Relaxed surfaces of AlAsO4 (P3221)

Miller indices refer to the conventional cell with roughly a = 5.0 Å, c = 11.3 Å. A slab's termination, or an adsorbate's site, needn't be the most stable one. Unless it was free, the lattice is the bulk crystal's, which may come from another functional.

A (10-12) slab (9 Al, 9 As and 36 O atoms), relaxed in r2SCAN with the first 18 atoms held:
54
Lattice="5.0394 0 0 0 14.2565 0 0 0 24.9425" pbc="T T F"
O 1.302 12.209 11.081
O 3.837 5.1 11.161
As 3.89 0.331 12.048
Al 1.366 7.464 12.041
O 0.744 3.446 12.062
O 3.301 10.5 12.055
O 2.993 1.713 12.362
O 0.421 8.899 12.392
As 4.818 4.755 12.471
Al 2.308 11.883 12.471
O 0.421 0.611 12.551
O 2.993 7.798 12.58
Al 1.366 2.046 12.902
O 0.744 6.064 12.88
As 3.89 9.179 12.895
O 3.301 13.267 12.888
O 3.837 4.411 13.781
O 1.302 11.558 13.861
O 0.562 1.665 7.953
O 2.736 8.751 8.088
O 3.414 6.11 8.632
O 0.939 13.218 8.634
O 2.933 3.246 8.867
As 1.333 2.758 9.019
Al 3.824 9.897 9.036
O 0.413 10.526 8.968
O 0.488 4.201 9.126
O 2.947 11.409 9.087
Al 0.302 0.441 9.312
As 2.868 7.548 9.296
As 1.365 11.816 9.443
Al 3.866 4.632 9.452
O 4.001 8.498 10.153
O 1.238 1.625 10.289
O 1.542 7.205 10.277
O 3.965 0.034 10.367
O 3.965 9.476 14.575
O 1.542 2.305 14.665
O 1.238 7.885 14.653
O 4.001 1.012 14.789
Al 3.866 4.878 15.491
As 1.365 11.951 15.5
As 2.868 1.962 15.647
Al 0.302 9.07 15.631
O 0.488 5.309 15.817
As 1.333 6.752 15.923
O 2.947 12.358 15.856
Al 3.824 13.87 15.907
O 0.413 13.241 15.974
O 2.933 6.264 16.076
O 3.414 3.401 16.311
O 0.939 10.548 16.309
O 2.736 0.759 16.855
O 0.562 7.846 16.99
